Relaxed structures from a DFT study of gaseous PdF2; name: palladium difluoride

They can include metastable forms and fragments. An ion may have rearranged or come apart. Learned potentials proposed many of the starting structures.

The neutral form of PdF2 (2 F and 1 Pd atoms, triplet), relaxed in ωB97X-D3(BJ):
3
pbc="F F F"
Pd 0 0 0
F 1.751 -0.16 0.643
F -1.751 0.16 -0.642

The cation of PdF2 (2 F and 1 Pd atoms, charge +1, quartet), relaxed in ωB97X-D3(BJ):
3
pbc="F F F"
Pd 0 0 0
F 1.657 -0.149 0.645
F -1.657 0.149 -0.644

The anion of PdF2 (2 F and 1 Pd atoms, charge -1, doublet), relaxed in ωB97X-D3(BJ):
3
pbc="F F F"
Pd 0 0 0.001
F 1.879 -0.16 0.719
F -1.879 0.16 -0.721
